Relaxed structures from a DFT study of the asymmetric 40.5° grain boundary (5 -14 3)/(-5 -13 6) (Σ23) in fluorite CoSi2

They can include metastable forms and reference structures, such as a clean host or a free molecule. Learned potentials proposed many of the starting structures, and made any amorphous part.

A form of the boundary (182 Co and 364 Si atoms), relaxed in r2SCAN:
546
Lattice="14.5572 0 -0.0056 -4.8524 14.7181 0.0123 0.5791 -0.3183 32.2486" pbc="T T T"
Si 9.693 3.702 0
Si 1.45 5.288 0.201
Co 3.878 8.941 0.197
Si 6.307 12.628 0.152
Si 7.771 6.889 0.331
Co 10.191 10.553 0.328
Si -1.934 14.24 0.36
Si 9.214 1.128 0.494
Si -0.479 8.457 0.533
Co 1.941 12.136 0.552
Co 8.265 13.754 0.645
Si 0.95 2.722 0.749
Si 5.832 10.056 0.689
Co 4.853 0.637 0.901
Si 7.287 4.345 0.852
Si -2.428 11.658 0.898
Co 11.17 2.267 1.016
Si 3.89 13.258 1.024
Si -0.976 5.923 1.078
Co 2.905 3.849 1.247
Si 5.337 7.506 1.25
Si 0.469 0.179 1.269
Si 6.798 1.769 1.377
Co 9.226 5.471 1.4
Si -2.903 9.125 1.394
Si 13.102 3.381 1.594
Co 0.974 7.042 1.617
Si 3.387 10.69 1.609
Si 4.853 4.971 1.739
Co 7.291 8.631 1.747
Si 9.716 12.323 1.725
Si 11.175 6.58 1.949
Co -0.937 10.219 1.926
Si 1.441 13.894 1.95
Si 12.628 0.804 2.027
Si 2.924 8.152 2.137
Co 5.348 11.808 2.097
Si 4.373 2.407 2.291
Si 9.234 9.756 2.261
Co -2.908 13.455 2.272
Co 8.244 0.305 2.428
Si 10.696 4.037 2.413
Si 1.002 11.338 2.492
Si 7.303 12.932 2.561
Co -0.031 1.937 2.728
Si 2.416 5.588 2.675
Co 6.325 3.548 2.776
Si 8.76 7.225 2.827
Si -0.952 14.549 2.838
Si 10.173 1.45 2.888
Co 12.631 5.134 3.048
Si 0.497 8.792 3.021
Si 1.946 3.034 3.163
Co 4.379 6.695 3.205
Si 6.809 10.372 3.173
Si 8.261 4.691 3.332
Si -1.421 12.024 3.252
Co 10.706 8.352 3.353
Si 4.817 13.559 3.44
Si 0.009 6.283 3.554
Co 2.445 9.896 3.603
Si 1.453 0.456 3.717
Si 6.344 7.836 3.697
Co 8.752 11.525 3.665
Si 7.773 2.106 3.765
Si -1.894 9.445 3.849
Co 11.633 -0.007 3.905
Co 0.498 13.08 3.939
Si 4.393 10.997 4.003
Si -0.528 3.682 4.093
Co 3.393 1.595 4.244
Si 5.88 5.283 4.216
Si -3.851 12.649 4.19
Co 9.739 3.229 4.322
Si 2.44 14.196 4.327
Si 12.177 6.943 4.403
Si 13.541 1.1 4.575
Co 1.398 4.758 4.612
Si 3.882 8.408 4.61
Si 5.387 2.679 4.68
Si 10.23 10.133 4.687
Co 7.825 6.456 4.812
Si 11.64 4.373 4.95
Co -0.444 8.062 5.026
Si 1.896 11.635 5.023
Si 8.261 13.293 5.01
Si 3.417 5.851 5.105
Co 5.846 9.548 5.149
Co -2.289 11.265 5.177
Si 4.865 0.166 5.263
Si 11.117 1.698 5.276
Si 9.727 7.662 5.303
Si 1.532 9.139 5.495
Co 3.836 12.729 5.495
Si 2.904 3.353 5.597
Si 7.772 10.816 5.605
Co 6.873 1.253 5.739
Si 9.328 5.043 5.748
Si 5.83 13.791 5.692
Co -4.374 14.351 5.66
Si -0.384 12.374 5.943
Si 0.981 6.496 5.979
Si 8.727 2.408 6.12
Si 2.428 0.844 6.171
Co 4.983 4.381 6.151
Si 7.397 8.174 6.314
Si -0.881 9.894 6.341
Co 11.239 6.237 6.384
Si 5.391 11.34 6.383
Co 12.745 2.798 6.47
Si 0.44 4.063 6.568
Co 2.876 7.564 6.613
Si -2.792 13.012 6.643
Si 6.878 5.54 6.658
Si 3.541 14.614 6.688
Si 0.031 1.441 6.839
Co 9.247 9.554 6.794
Si 4.894 8.605 6.938
Si -1.417 7.337 7.003
Si -3.274 10.515 6.958
Co 7.26 12.731 7.046
Si 6.498 3.038 7.2
Co 10.732 0.513 7.337
Si 12.678 4.841 7.3
Co 1.023 10.891 7.272
Co -0.908 14.215 7.292
Co 0.565 8.315 7.393
Si 3.083 11.784 7.406
Si 4.407 6.114 7.507
Si 5.921 0.592 7.626
Co 1.779 2.631 7.617
Si 10.593 2.715 7.64
Si 10.895 8.139 7.615
Co 8.654 4.027 7.703
Si 9.287 11.886 7.81
Si 3.797 3.693 7.874
Co 8.986 14.336 8.047
Co 0.082 5.807 8.069
Si 2.621 9.335 8.143
Co 6.3 7.17 8.252
Si 12.682 1.542 8.448
Co -1.845 9.429 8.444
Si 0.691 12.993 8.449
Si 3.636 1.46 8.47
Si 10.261 5.76 8.454
Si 6.311 11.367 8.5
Si 9.243 0.027 8.893
Co -0.554 3.386 8.914
Co 2.717 5.275 8.917
Si 7.821 5.698 8.918
Co 9.1 7.771 8.882
Si -2.638 11.665 8.964
Si 6.913 13.968 9.019
Si 8.524 9.991 9.09
Si 0.593 1.26 9.168
Si 1.675 7.283 9.185
Si 5.115 8.862 9.268
Si -0.239 10.919 9.438
Co 7.088 -0.059 9.477
Si 3.385 12.679 9.543
Co 10.739 1.513 9.627
Si 6.194 2.132 9.615
Si -1.592 5.345 9.652
Si 9.733 3.618 9.756
Co -1.133 13.068 9.838
Si 10.856 9.403 9.901
Co 9.949 11.551 10.048
Si 4.179 6.55 10.068
Si 0.869 4.783 10.177
Si 7.351 8.063 10.193
Si 9.127 13.689 10.237
Si 2.818 0.346 10.278
Co 3.18 8.618 10.298
Co 6.554 10.179 10.3
Co -0.224 6.905 10.408
Si 12.12 3.121 10.506
Co 7.64 3.78 10.494
Co 11.031 5.205 10.637
Si 5.593 12.232 10.596
Si 8.526 1.562 10.66
Si -1.241 8.921 10.692
Si 2.209 10.542 10.718
Co 4.271 2.003 10.844
Si 3.257 4.169 10.94
Si 9.961 7.254 10.932
Si 0.365 14.567 10.861
Si 6.604 5.753 11.075
Si -3.125 12.978 11.104
Co 0.842 0.447 11.232
Si -0.113 2.551 11.309
Co 7.081 13.694 11.339
Si 8.07 11.553 11.351
Si 1.231 8.303 11.544
Si 4.633 9.949 11.552
Co 0.239 10.384 11.675
Co 3.625 12 11.653
Si 11.006 0.996 11.775
Si 12.418 6.715 11.75
Si 2.688 14.084 11.784
Si 5.65 3.509 11.914
Si 9.054 5.116 11.899
Co 11.394 8.738 11.956
Si -0.706 12.436 11.966
Co 4.665 5.618 12.095
Si 2.331 1.959 12.204
Co 7.989 7.181 12.15
Si 10.453 10.829 12.187
Co 1.317 4.021 12.266
Si 3.667 7.702 12.412
Si 7.064 9.304 12.401
Si 13.454 0.321 12.47
Si 0.3 6.091 12.508
Co 12.533 2.434 12.616
Si 5.126 13.487 12.71
Co 8.98 0.855 12.786
Si 8.044 2.944 12.843
Si 11.489 4.478 12.786
Si 1.687 11.82 12.872
Si 4.671 1.292 13.043
Si -1.679 10.198 12.976
Co 0.76 13.907 12.989
Si 9.466 8.626 13.198
Co -2.635 12.286 13.2
Si 2.741 5.452 13.384
Si 6.056 7.042 13.358
Co 8.512 10.734 13.415
Si -3.584 14.38 13.355
Si 7.552 12.832 13.527
Si -0.588 3.886 13.621
Co 1.732 7.519 13.625
Co 5.113 9.107 13.571
Si 10.521 2.27 13.843
Co -1.61 5.926 13.811
Si 0.747 9.598 13.836
Si 4.143 11.203 13.761
Si 7.062 0.645 14.026
Co 9.521 4.318 13.957
Co 6.127 2.757 14.061
Si 11.926 7.988 14.057
Si 8.542 6.394 14.23
Si -1.176 13.759 14.211
Co 2.742 1.15 14.311
Si 5.14 4.825 14.264
Si 1.77 3.233 14.442
Si 9.987 12.156 14.434
Si 6.572 10.56 14.644
Co 9.026 14.236 14.574
Si 12.939 1.611 14.722
Si 3.156 8.957 14.744
Co 5.61 12.649 14.771
Si 9.494 0.03 14.909
Si -0.189 7.376 14.873
Si 10.98 5.761 15.042
Co 2.194 11.032 14.953
Co -1.174 9.44 15.089
Si 1.236 13.122 15.108
Si 7.574 4.168 15.192
Co 9.984 7.83 15.279
Si -2.174 11.506 15.305
Si 4.201 2.582 15.35
Co 6.589 6.234 15.411
Co 3.217 4.671 15.497
Si 8.987 9.9 15.501
Si 0.8 0.986 15.561
Co -0.156 3.077 15.71
Si 2.232 6.747 15.741
Si 5.631 8.32 15.656
Si 7.085 14.079 15.814
Co 10.988 1.455 15.924
Si -1.161 5.14 15.928
Si 3.668 12.47 16.022
Co 7.562 -0.148 16.125
Si 10.011 3.544 16.089
Si 6.603 1.953 16.227
Si 0.26 10.879 16.16
Si 11.432 9.283 16.321
Co -0.716 12.968 16.325
Si 3.187 0.343 16.435
Si 8.039 7.676 16.508
Co 10.428 11.346 16.539
Si 4.64 6.103 16.593
Si 1.284 4.522 16.748
Si 9.471 13.436 16.688
Co 3.683 8.188 16.838
Co 7.055 9.752 16.752
Si 12.445 2.917 16.944
Si 6.071 11.84 16.899
Co 0.288 6.592 16.97
Si 9.036 1.301 17.141
Si 2.697 10.255 17.057
Co 11.446 4.982 17.16
Si -0.709 8.661 17.207
Co 8.077 3.39 17.296
Si 0.777 14.392 17.34
Si 10.46 7.047 17.376
Co 4.662 1.774 17.478
Si 7.116 5.466 17.505
Si -2.667 12.811 17.527
Si 3.7 3.862 17.605
Co 1.245 0.187 17.675
Si 0.284 2.266 17.815
Si 8.501 11.189 17.807
Co 7.53 13.273 17.938
Si 11.448 0.663 18.038
Si 1.729 8.029 18.019
Si 5.131 9.598 17.985
Si -1.654 6.434 18.193
Co 4.145 11.666 18.188
Si 3.209 13.778 18.223
Co 0.751 10.105 18.292
Si 9.524 4.824 18.413
Co 11.882 8.497 18.438
Si -0.25 12.153 18.406
Si 6.129 3.22 18.488
Co 8.54 6.904 18.624
Si 10.86 10.537 18.628
Si 2.719 1.59 18.722
Co 5.158 5.315 18.678
Co 1.759 3.688 18.834
Si 13.856 0.043 18.894
Si 4.216 7.38 18.891
Si 7.531 8.971 18.865
Co 12.907 2.136 19.049
Si 0.805 5.796 19.051
Si 5.6 13.131 19.206
Co 9.511 0.516 19.26
Si 11.951 4.225 19.273
Si 8.585 2.603 19.377
Si 2.228 11.479 19.406
Si 5.146 0.935 19.539
Si -1.218 9.944 19.463
Co 1.292 13.567 19.463
Co -2.261 11.988 19.633
Si 9.971 8.332 19.741
Si 3.208 5.118 19.848
Si 6.604 6.721 19.837
Si -3.183 14.101 19.779
Co 8.955 10.401 19.983
Si 7.941 12.464 20.045
Si -0.182 3.593 20.062
Co 2.282 7.241 20.099
Co 5.606 8.805 20.154
Si 10.978 1.987 20.283
Co -1.122 5.684 20.294
Si 1.218 9.307 20.35
Si 4.621 10.914 20.335
Si 7.584 0.339 20.465
Si -2.147 7.708 20.499
Si -0.735 13.426 20.474
Co 6.647 2.423 20.596
Co 10.032 4.038 20.574
Si 5.638 4.474 20.697
Si 9.04 6.12 20.705
Co 3.191 0.729 20.91
Si 2.201 2.87 20.898
Si 10.385 11.871 20.94
Co 9.43 13.975 21.017
Si 13.396 1.445 21.145
Si 3.667 8.669 21.174
Si 0.311 7.169 21.318
Si 7.015 10.254 21.309
Si 9.907 -0.145 21.388
Co 6.001 12.42 21.405
Si 8.062 3.881 21.531
Si 11.512 5.502 21.557
Co -0.759 9.217 21.612
Si 1.746 12.861 21.589
Si 4.678 2.191 21.653
Si -1.848 11.302 21.743
Co 10.495 7.517 21.841
Co 2.631 10.643 21.755
Co 3.718 4.243 21.949
Si 1.145 0.733 22.012
Co 7.092 5.805 21.951
Si 7.453 14.076 21.971
Si 2.921 6.36 22.056
Si 9.403 9.639 22.072
Co 0.322 2.871 22.201
Si 6.093 7.872 22.181
Si -0.585 5.02 22.348
Co 11.404 1.355 22.411
Si 0.538 10.805 22.493
Si 11.863 9.077 22.597
Si 4.077 12.291 22.634
Co -0.468 12.91 22.622
Si 6.886 1.743 22.706
Si 10.51 3.503 22.811
Co 3.183 14.482 22.772
Si 5.157 5.561 22.981
Si 8.597 7.139 23.064
Si 9.678 13.162 23.081
Si 3.358 0.455 23.23
Si 1.748 4.432 23.159
Si 12.91 2.757 23.285
Si 2.45 8.725 23.331
Co 7.555 9.147 23.332
Co 10.825 11.037 23.335
Co 1.171 6.652 23.367
Si 1.028 14.396 23.356
Si 3.96 3.055 23.749
Si 9.581 1.429 23.8
Co 12.116 4.994 23.805
Si 0.011 8.663 23.795
Si -2.41 12.881 23.801
Si 6.636 12.963 23.779
Co 3.971 7.253 23.997
Si 7.651 5.087 24.106
Co 1.285 0.087 24.202
Co 10.19 8.615 24.18
Si 0.985 2.536 24.439
Si 6.475 10.73 24.375
Co 1.617 10.396 24.546
Si -0.623 6.283 24.634
Si -0.322 11.707 24.609
Co 8.493 11.792 24.632
Si 4.351 13.831 24.623
Si 5.864 8.308 24.742
Si 7.188 2.639 24.843
Co 9.707 6.108 24.856
Si -2.407 9.582 24.949
Co -0.46 13.91 24.912
Co 11.179 0.208 24.957
Co 9.248 3.532 24.977
Si 3.773 11.384 25.049
Co 3.011 1.692 25.203
Si 11.688 7.085 25.246
Si 13.545 3.907 25.291
Si 5.378 5.818 25.311
Si 10.241 12.982 25.41
Co 1.024 4.869 25.455
Si 6.731 -0.192 25.561
Si 13.064 1.411 25.606
Co 7.395 6.858 25.636
Si 3.394 8.882 25.591
Si 9.831 10.36 25.681
Co -2.473 11.625 25.779
Si 4.881 3.083 25.866
Si 11.153 4.529 25.908
Si 2.874 6.249 25.935
Co -0.967 8.186 25.865
Co 5.288 10.042 26.098
Si 1.544 12.015 26.129
Si 7.843 13.578 26.078
Si 10.655 2.049 26.306
Si 9.291 7.926 26.27
Si 0.944 9.379 26.501
Co 3.398 13.169 26.51
Co 14.646 0.072 26.589
Si 4.442 0.631 26.557
Si 2.499 3.607 26.644
Si 7.368 11.069 26.652
Co 6.436 1.694 26.754
Si 8.739 5.283 26.754
Si 0.545 6.76 26.946
Si -0.846 12.725 26.973
Si 5.406 14.257 26.986
Co 12.561 3.158 27.072
Co 4.425 4.874 27.1
Si 6.855 8.572 27.144
Si 2.01 1.129 27.239
Si 8.376 2.788 27.226
Co 10.715 6.36 27.223
Si -1.369 10.05 27.299
Co 2.446 7.967 27.437
Si 0.042 4.289 27.562
Si 6.39 6.014 27.639
Co 8.874 9.664 27.637
Si 4.885 11.744 27.569
Si -3.27 13.323 27.674
Si -1.905 7.479 27.846
Si 7.832 0.227 27.922
Co 0.532 11.193 27.927
Si 4.391 9.139 28.033
Co 6.878 12.828 28.005
Si 14.122 1.773 28.059
Si 5.878 3.426 28.246
Si 10.799 10.74 28.156
Co 9.774 1.343 28.31
Co -1.362 14.429 28.344
Si 12.166 4.977 28.4
Si 2.498 12.317 28.484
Si 8.819 13.967 28.532
Co 1.52 2.898 28.584
Co 7.826 4.527 28.646
Si 3.928 6.587 28.552
Si 10.263 8.139 28.695
Si 5.455 0.863 28.809
Co -0.435 6.071 28.896
Si 2.011 9.732 28.917
Si 11.692 2.398 28.997
Co 5.892 7.728 29.044
Si 3.462 4.051 29.076
Si 8.326 11.389 29.086
Si 9.774 5.631 29.228
Co -2.36 9.289 29.201
Si 11.224 -0.126 29.411
Si 1.512 7.198 29.422
Si 0.098 12.972 29.361
Co 3.947 10.875 29.473
Co 10.302 12.485 29.521
Si 7.856 8.834 29.574
Si 2.969 1.491 29.688
Si 9.27 3.084 29.757
Si -0.425 10.386 29.836
Co 2.028 14.118 29.821
Co 13.18 0.968 29.977
Si 1.038 4.666 29.988
Si 5.899 12.015 29.958
Si 7.348 6.271 30.112
Co 4.924 2.615 30.152
Si -2.356 13.618 30.222
Si 8.83 0.529 30.299
Co 11.209 4.204 30.323
Si -0.904 7.842 30.3
Si 0.556 2.099 30.524
Co 2.981 5.792 30.502
Si 5.419 9.451 30.51
Si 6.884 3.733 30.64
Co 9.297 7.38 30.632
Si -2.831 11.042 30.655
Co 1.046 8.951 30.849
Si 13.175 5.298 30.855
Si 3.473 12.654 30.872
Si 4.934 6.916 30.999
Co 7.367 10.574 31.002
Si 9.803 14.244 30.98
Si 6.382 1.164 31.225
Si 11.248 8.499 31.171
Co -0.899 12.156 31.233
Co 5.418 13.786 31.348
Si 12.699 2.765 31.351
Si 2.985 10.078 31.397
Si 9.322 11.7 31.5
Co 2.006 0.669 31.604
Si 4.439 4.366 31.56
Co 8.331 2.286 31.697
Si 10.75 5.965 31.716
Si 1.057 13.295 31.755
Si 12.205 0.182 31.889
Co 0.08 3.87 31.921
Si 2.501 7.534 31.918
Si 8.822 9.135 32.048
Si 3.965 1.795 32.097
Co 6.393 5.482 32.052
Co -1.847 7.041 32.249
Si 0.578 10.721 32.249
